Relaxed structures: amorphous As41S37Se22

A learned potential made each cell by melting and quenching, and DFT then relaxed it at 0 K.

A cell of the glass, with its volume free (As40S36Se22), relaxed in r2SCAN+rVV10:
98
Lattice="13.8571 0 0 0 13.8571 0 0 0 13.8571" pbc="T T T"
Se 0.707 1.347 0.105
Se 1.552 8.185 0.367
S 7.569 3.014 0.507
S 11.66 6.17 0.55
Se 6.169 13.851 0.539
As 1.563 10.496 1.248
S 13.139 10.67 1.156
As 3.461 7.027 1.302
As 8.791 4.646 1.561
Se 6.83 8.357 1.986
As 7.24 1.45 2.148
S 10.551 3.378 2.181
S 0.35 4.81 2.243
As 5.127 12.44 2.201
As 13.005 6.757 2.303
As 4.527 9.076 2.309
Se 2.865 13.427 2.316
As 5.659 4.507 2.612
As 10.564 13.834 2.916
S 9.454 11.852 3.073
S 5.409 2.353 3.16
As 12.568 10.892 3.356
S 7.728 4.861 3.578
S 12.65 13.139 3.631
S 11.584 6.3 4.028
S 4.192 5.129 4.202
S 5.806 13.354 4.16
As 0.461 3.986 4.323
S 0.777 10.661 4.258
S 12.647 2.467 4.497
As 10.546 3.313 4.452
S 4.397 8.569 4.481
S 0.986 7.214 4.83
Se 9.638 1.092 4.863
Se 9.187 9.015 5.006
As 6.717 11.417 5.056
As 10.026 11.268 5.208
As 3.582 10.571 5.311
S 1.421 0.493 5.472
As 13.167 5.848 5.558
As 0.315 9.119 5.854
S 3.218 1.139 6.125
As 5.363 5.42 6.169
S 8.337 12.248 6.362
S 6.388 3.397 6.613
Se 5.237 11.208 6.92
S 3.275 5.311 7.149
Se 2.345 9.566 7.081
As 0.643 12.925 7.128
Se 12.294 0.02 7.278
Se 8.693 6.399 7.393
As 9.357 8.708 7.431
Se 0.643 3.136 7.723
S 11.513 8.23 7.781
As 12.151 10.457 8.092
As 2.657 1.917 8.193
S 5.726 7.86 8.24
Se 11.229 3.473 8.331
S 6.035 0.829 8.477
As 9.274 2.036 8.461
As 12.866 1.769 8.879
As 5.889 3.076 8.852
S 1.746 13.825 8.888
Se 1 6.57 9.31
As 7.252 6.551 9.331
As 3.249 5.697 9.393
S 4.19 7.832 9.559
Se 0.084 10.338 9.699
S 10.633 11.006 9.672
S 9.918 0.375 9.845
S 7.263 11.788 9.771
Se 8.045 3.434 9.982
S 8.26 8.246 10.49
As 6.465 0.004 10.562
As 5.674 10.661 10.845
Se 11.816 6.95 11.018
Se 4.439 12.699 11.162
As 12.215 11.018 11.306
Se 4.467 2.107 11.389
S 13.027 13.115 11.426
As 0.156 6.005 11.53
S 13.281 3.863 11.556
As 1.352 2.698 11.929
As 9.292 0.9 11.999
Se 5.937 5.385 12.526
As 8.673 7.304 12.51
S 11.182 1.808 12.893
As 4.47 7.258 12.868
Se 9.812 12.555 12.861
Se 2.422 4.557 13.041
S 6.551 10.599 13.049
As 11.977 8.035 13.166
S 9.916 9.019 13.238
S 2.009 11.522 13.153
As 4.592 3.411 13.29
As 12.025 13.629 13.413
As 6.614 8.446 13.496
As 2.644 13.673 13.784

A cell of the glass, with its volume free (As42S38Se22), relaxed in r2SCAN+rVV10:
102
Lattice="14.0311 0 0 0 14.0311 0 0 0 14.0311" pbc="T T T"
S 2.177 0.582 0.036
S 0.62 7.105 0.047
As 5.506 6.618 0.113
As 6.225 1.199 0.286
S 6.47 11.347 0.27
S 0.943 3.839 0.831
Se 6.73 3.528 0.928
As 2.862 9.202 0.871
S 7.437 7.49 0.993
As 12.014 8.444 1.174
As 4.504 12.131 1.199
As 8.151 12.361 1.33
As 2.54 2.355 1.464
S 10.094 9.636 1.472
Se 13.608 9.992 2.143
Se 7.141 0.273 2.34
Se 9.948 5.098 2.338
S 2.564 7.079 2.497
Se 4.033 10.268 2.694
As 9.142 2.783 2.776
As 7.775 6.114 2.804
S 11.43 12.596 2.865
As 0.731 1.449 3.04
As 4.549 6.409 3.183
Se 1.483 13.177 3.245
As 10.436 10.606 3.501
Se 8.188 11.463 3.613
S 11.152 2.032 3.676
Se 4.006 4.171 3.979
Se 12.924 6.883 4.005
As 1.647 4.532 4.236
S 8.614 7.689 4.198
As 0.275 8.887 4.195
As 10.488 13.998 4.385
As 6.64 8.862 4.458
S 7.767 3.064 4.594
S 4.579 13.467 4.859
S 1.431 2.325 5.01
Se 4.985 7.344 5.373
As 2.413 13.248 5.459
S 12.961 9.988 5.705
S 12.354 13.683 5.702
Se 2.421 10.839 5.786
Se 1.797 5.837 6.259
As 13.508 6.572 6.32
As 5.369 0.96 6.388
As 9.15 3.536 6.35
S 12.479 4.559 6.527
S 7.085 9.883 6.474
S 8.655 5.701 6.797
As 12.043 1.331 7.138
S 7.158 13.742 7.142
As 0.416 10.904 7.158
As 8.955 9.003 7.358
Se 9.822 11.201 7.981
S 3.914 0.517 8.07
S 7.834 2.924 8.112
Se 0.175 0.835 8.167
As 4.512 11.475 8.355
Se 0.686 8.917 8.49
Se 5.616 5.746 8.573
As 13.071 4.657 8.7
S 4.358 9.228 8.829
S 10.89 0.366 8.869
Se 0.811 2.991 8.872
As 7.941 5.082 8.878
S 8.038 8.497 9.395
As 7.214 13.84 9.394
S 2.541 11.796 9.533
S 11.195 3.814 9.603
As 5.224 1.343 9.765
S 11.276 7.262 9.819
As 11.192 10.547 9.811
As 2.479 9.589 10.022
Se 6.257 11.746 10.027
As 12.653 13.713 10.112
As 4.692 6.476 10.684
As 3.473 4.275 10.813
As 9.744 8.669 10.791
As 10.613 5.486 11.065
S 10.508 12.281 11.179
Se 7.565 3.359 11.41
Se 13.079 1.551 11.542
Se 4.329 13.986 11.49
S 1.463 5.014 11.58
As 9.221 1.639 11.884
S 6.499 6.406 12.037
As 2.668 1.598 12.097
As 13.512 7.298 12.136
S 12.207 5.519 12.675
S 4.102 3.281 12.758
S 7.725 0.251 12.877
S 12.287 9.064 13.012
S 13.555 12.407 13.243
As 8.371 4.451 13.414
As 11.34 11.918 13.357
S 10.096 2.955 13.515
S 4.546 8.548 13.482
Se 3.061 11.379 13.517
As 13.076 0.539 13.741
As 2.139 5.449 13.745
S 10.842 0.011 13.905

A cell of the glass, with its volume free (As40S36Se22), relaxed in r2SCAN+rVV10:
98
Lattice="13.8794 0 0 0 13.8794 0 0 0 13.8794" pbc="T T T"
S 6.892 7.311 0.033
As 8.07 5.374 0.12
S 13.347 8.746 0.222
S 10.453 3.483 0.364
As 1.326 9.971 0.71
S 6.44 10.62 0.781
As 8.579 0.97 0.926
S 13.83 1.262 0.872
S 10.555 1.84 1.542
Se 6.637 4.004 1.502
Se 13.221 5.421 1.66
S 3.342 1.416 1.764
As 1.437 2.744 1.764
Se 9.193 12.675 1.87
As 1.433 6.738 1.955
S 3.684 11.597 2.134
S 10.312 7.198 2.164
As 5.857 12.247 2.26
Se 0.343 10.588 2.845
As 13.183 0.484 2.907
S 2.931 5.263 2.856
Se 4.213 8.364 3.042
As 8.864 8.738 3.056
S 7.808 4.382 3.333
As 12.01 7.963 3.435
As 1.138 12.792 3.529
As 6.608 6.254 3.751
Se 0.611 2.24 3.984
As 3.878 10.518 4.127
Se 10.654 9.839 4.211
S 6.059 11.172 4.265
S 5.964 1.668 4.566
As 3.26 6.745 4.562
Se 9.199 1.217 4.857
Se 8.141 7.526 5.062
As 10.827 2.939 5.281
S 0.035 5.631 5.298
As 11.723 6.375 5.423
S 13.757 12.567 5.404
As 3.923 1.98 5.479
Se 5.12 5.626 5.584
Se 3.488 13.429 5.913
As 0.705 7.633 6.199
As 7.342 1.83 6.406
S 12.412 1.768 6.398
S 7.797 4.057 6.679
S 4.369 9.349 7.028
As 1.338 13.156 7.05
Se 12.365 7.882 7.175
As 10.994 0.306 7.372
As 9.887 3.824 7.441
S 4.684 2.607 7.518
S 1.594 10.951 7.632
S 6.076 13.09 7.735
S 7.563 10.119 7.888
S 1.905 7.068 8.041
As 6.131 8.318 7.954
Se 9.364 7.213 8.44
Se 10.964 10.58 8.512
S 9.819 1.864 8.639
As 1.453 4.914 8.614
As 3.637 10.87 8.557
As 4.558 0.621 8.662
Se 12.66 13.439 9.038
As 9.066 9.412 9.407
As 7.462 13.272 9.555
As 12.945 2.511 9.758
Se 13.242 5.011 9.869
Se 1.395 1.859 10.034
Se 5.266 8.087 10.228
As 10.872 12.322 10.198
Se 6.265 1.339 10.293
S 2.951 5.136 10.323
As 9.818 5.828 10.386
As 3.163 9.225 10.425
Se 7.44 5.462 10.497
S 6.535 11.676 10.94
S 0.392 11.031 11.236
As 4.525 12.557 11.388
As 1.923 3.611 11.667
As 12.067 10.753 11.787
S 12.443 1.921 11.884
As 10.31 2.665 12.083
S 7.265 4.137 12.232
S 10.087 7.196 12.157
S 3.63 10.634 12.192
S 3.93 2.81 12.373
As 8.18 8.465 12.417
S 9.21 0.74 12.565
As 0.292 7.252 12.583
As 0.794 12.065 13.214
S 13.011 5.445 13.331
As 3.088 0.961 13.44
S 4.941 13.546 13.419
Se 2.368 6.594 13.644
S 9.581 9.832 13.686
Se 12.309 12.238 13.68
As 8.237 11.653 13.762

A cell of the glass, with its volume free (As42S38Se22), relaxed in r2SCAN+rVV10:
102
Lattice="14.0545 0 0 0 14.0545 0 0 0 14.0545" pbc="T T T"
As 2.771 11.59 0.211
Se 11.956 9.599 0.331
Se 6.095 6.925 0.497
S 13.825 3.484 0.648
As 11.769 2.977 0.889
S 2.664 4.924 0.944
S 1.618 9.672 0.882
As 11.392 12.959 0.981
As 8.478 7.016 1.243
S 4.736 11.1 1.268
As 6.652 1.574 1.481
S 5.845 3.68 1.535
S 11.253 6.458 1.921
As 2.537 6.798 2.133
S 13.302 13.37 2.051
As 11.974 8.56 2.579
S 7.801 12.636 2.558
As 4.148 9.593 2.808
As 9.517 13.996 2.844
Se 5.005 0.846 2.958
S 11.748 2.219 3.037
As 13.97 11.386 3.018
S 8.399 2.058 3.06
S 10.037 9.605 3.063
S 2.033 12.344 3.245
Se 8.125 5.937 3.375
S 6.325 9.546 3.466
S 0.802 6.308 3.574
S 1.289 1.802 3.749
As 4.422 6.25 3.701
As 13.629 3.285 3.807
As 10.447 5.615 3.901
S 3.782 4.22 4.396
S 3.006 10.976 4.372
As 6.32 12.808 4.376
S 10.094 13.136 4.793
As 6.695 2.308 4.902
As 1.237 7.811 5.168
S 3.547 7.645 5.294
Se 13.155 11.485 5.292
As 10.055 9.376 5.399
As 12.211 13.731 5.351
Se 11.354 7.295 5.496
S 3.455 0.166 5.715
S 7.111 0.292 5.825
As 1.278 0.745 5.76
As 6.434 9.385 5.774
Se 12.323 3.196 5.923
S 8.274 8.091 5.935
Se 7.643 11.402 6.106
Se 8.576 3.32 6.219
As 3.977 4.747 6.604
S 5.951 5.921 6.716
S 0.688 6.42 6.916
Se 5.207 2.709 7.287
Se 1.716 2.535 7.39
S 11.214 13.618 7.392
As 1.801 10.772 7.723
As 7.049 4.256 7.811
Se 4.202 11.189 7.946
As 3.655 13.545 7.947
As 13.446 2.668 7.978
S 1.467 12.982 8.203
As 1.944 7.553 8.426
S 9.478 5.712 8.651
Se 12.778 11.097 9.029
As 12.767 13.541 9.038
S 13.348 4.599 9.191
S 6.547 8.416 9.233
As 11.024 7.203 9.398
Se 2.727 5.57 9.557
Se 9.838 9.337 9.723
As 10.946 2.376 9.791
S 0.428 8.224 9.974
As 0.866 10.454 10.035
S 4.756 8.594 10.175
S 6.215 13.356 10.153
Se 10.951 0.088 10.541
As 8.832 5.339 10.85
S 0.45 2.107 11.007
As 4.379 6.535 11.048
As 7.998 8.545 11.026
As 8.001 12.191 11.019
As 12.793 3.587 11.142
Se 9.058 2.945 11.174
As 3.042 13.038 11.361
S 10.796 6.3 11.488
As 6.15 0.789 11.878
S 7.255 10.353 12.126
S 3.46 10.971 12.15
S 0.931 13.115 12.221
S 3.051 7.478 12.64
As 1.754 5.656 13.02
As 0.595 1.169 13.081
Se 7.751 13.472 13.054
As 4.217 14.031 13.333
As 0.078 9.173 13.358
Se 11.37 0.766 13.69
Se 2.867 1.904 13.662
As 6.512 4.732 13.681
Se 13.874 6.833 13.868
Se 8.92 5.007 13.974

A cell of the glass, with its volume free (As40S36Se22), relaxed in r2SCAN+rVV10:
98
Lattice="14.0046 0 0 0 14.0046 0 0 0 14.0046" pbc="T T T"
As 8.04 13.655 0.597
As 11.912 5.222 0.728
Se 4.179 0.702 1.003
Se 5.523 8.86 1.109
S 1.376 12.668 1.202
As 2.063 2.012 1.26
As 0.028 7.528 1.281
Se 13.325 2.137 1.685
As 8.942 4.372 1.782
S 10.169 6.272 1.779
As 0.861 10.677 2.076
S 13.642 5.479 2.19
As 12.395 10.641 2.176
S 9.297 12.587 2.171
Se 3.026 6.238 2.533
As 3.713 8.573 2.644
S 6.889 2.082 2.763
S 12.626 8.461 2.795
S 13.097 0.526 3.047
S 10.242 3.081 3.135
As 5.043 0.872 3.244
S 2.468 3.003 3.24
Se 7.374 5.471 3.316
Se 5.996 12.652 3.471
As 8.236 13.453 4.013
As 0.88 11.645 4.371
As 2.206 1.073 4.498
As 6.58 3.555 4.499
Se 12.493 11.467 4.489
Se 4.97 8.047 4.63
As 3.919 5.885 4.759
As 9.978 4.457 4.948
Se 9.434 8.405 4.925
Se 13.854 1.154 5.047
S 1.773 9.826 5.382
As 7.801 10.1 5.381
S 9.022 12.019 5.548
S 8.329 3.244 5.936
S 1.994 6.271 5.983
S 11.719 3.794 6.215
S 12.296 7.264 6.329
S 2.735 2.086 6.415
S 4.942 10.852 6.71
As 2.729 11.269 6.871
As 4.646 1.004 7.143
As 10.453 8.316 7.122
As 11.175 1.87 7.264
Se 5.483 7.072 7.623
S 2.401 5.237 7.687
S 7.788 9.889 7.675
As 13.815 8.05 7.805
S 13.013 10.142 7.768
S 0.27 13.025 8.005
S 5.254 2.956 8.101
S 9.549 6.468 8.078
As 5.679 9.434 8.305
S 13.126 2.173 8.407
Se 9.554 2.834 8.831
S 3.542 13.874 8.775
S 2.353 10.306 8.873
As 3.497 6.748 9.016
S 7.02 0.177 9.156
As 0.281 11.178 9.327
As 13.306 0.272 9.615
As 12.911 5.179 9.732
As 8.323 7.465 9.722
As 6.616 2.301 9.838
Se 12.904 7.575 10.034
As 5.181 13.47 10.329
S 4.199 5.156 10.449
S 7.875 5.436 10.626
As 1.295 1.165 10.838
As 10.842 2.544 10.819
S 0.881 4.595 10.772
S 9.744 10.362 10.877
S 11.404 4.718 11.364
As 9.989 8.181 11.481
Se 5.037 1.537 11.555
Se 4.894 10.146 11.709
Se 1.945 13.011 11.736
As 4.887 6.738 11.963
Se 10.886 13.301 12.133
Se 8.976 2.405 12.335
S 13.788 1.72 12.441
As 2.733 9.442 12.458
As 0.23 3.924 12.808
As 8.095 5.75 12.878
Se 8.003 8.165 12.9
As 9.891 11.253 12.947
S 2.928 7.218 13.003
Se 13.508 10.309 13.095
S 7.748 12.079 13.074
As 0.049 12.546 13.299
Se 5.839 5.193 13.55
S 12.625 7.005 13.542
Se 2.551 3.672 13.629
As 10.141 0.831 13.805
As 4.369 10.649 13.97

A cell of the glass, with its volume free (As42S38Se22), relaxed in r2SCAN+rVV10:
102
Lattice="14.0709 0 0 0 14.0709 0 0 0 14.0709" pbc="T T T"
Se 13.4 10.296 0.082
As 3.773 11.874 0.277
S 13.792 1.182 0.552
S 7.989 4.519 0.811
Se 8.092 7.84 0.772
S 9.084 13.845 0.75
As 5.863 6.884 0.955
S 2.989 5.853 1.239
Se 13.351 6.898 1.329
S 4.843 8.857 1.334
As 12.523 4.679 1.833
As 2.709 8.069 1.81
S 2.147 11.378 1.825
Se 4.418 3.027 1.932
Se 7.659 11.071 1.956
Se 5.667 13.931 1.978
As 12.966 10.22 2.459
S 10.87 9.343 2.634
As 7.903 13.378 2.662
S 11.27 1.96 2.835
S 12.153 12.287 2.947
Se 0.36 3.896 3.133
As 3.791 4.976 3.166
S 5.931 6.041 3.171
S 11.039 5.421 3.407
Se 2.579 0.444 3.472
S 8.244 3.212 3.596
As 4.776 1.422 3.717
As 13.387 1.739 3.666
As 3.173 12.169 3.708
S 2.931 7.863 4.041
As 10.475 11.093 4.019
As 10.405 3.442 4.32
As 5.234 8.1 4.295
S 1.417 11.274 4.858
S 8.207 9.143 5.034
As 7.141 10.985 5.192
As 7.285 2.544 5.512
S 12.813 2.214 5.831
S 11.721 10.197 5.77
S 4.94 10.356 5.783
Se 8.568 0.554 5.896
Se 3.951 3.252 6.05
S 5.321 6.952 6.236
As 0.752 3.233 6.324
S 5.071 13.759 6.398
S 1.841 0.358 6.571
As 12.727 12.025 6.637
Se 0.259 5.596 6.867
As 11.993 5.847 7.013
As 2.236 11.18 6.991
S 8.297 3.885 7.125
As 3.776 1.385 7.425
Se 7.901 11.642 7.401
Se 2.559 8.821 7.494
As 4.989 8.847 7.497
As 10.108 2.675 7.647
As 6.993 13.864 7.601
S 9.048 7.11 7.687
S 0.151 10.898 7.922
S 12.458 7.709 8.128
As 0.425 0.522 8.306
S 0.549 2.785 8.548
Se 11.264 12.304 8.593
As 10.436 8.597 8.765
S 11.092 4.417 8.947
Se 9.568 1.113 9.435
As 9.17 5.732 9.464
S 6.309 2.969 9.599
S 4.985 12.083 9.896
Se 1.939 13.772 10.002
S 3.192 4.15 10.33
Se 4.908 7.052 10.35
As 12.765 12.029 10.437
S 7.272 9.52 10.522
As 3.738 10.358 10.643
As 7.14 11.765 10.571
As 7.618 1.507 10.737
S 10.246 7.32 10.671
Se 1.257 6.96 10.923
S 12.541 9.767 10.937
S 13.036 1.477 11.208
As 4.694 2.69 11.212
As 1.217 1.323 11.604
As 13.454 5.576 11.643
As 3.277 5.907 11.754
As 5.479 8.96 11.768
Se 11.035 12.536 12.08
S 8.708 2.859 12.186
Se 2.445 10.774 12.633
S 5.491 4.115 12.787
As 11.35 10.231 12.834
Se 6.528 12.245 12.834
S 0.313 4.157 13.128
As 12.696 2.541 13.17
As 8.547 6.01 13.257
As 12.224 7.133 13.269
As 0.897 13.731 13.377
S 10.751 5.432 13.542
Se 3.225 0.117 13.825
As 7.082 2.786 13.768
As 8.641 11.811 13.964
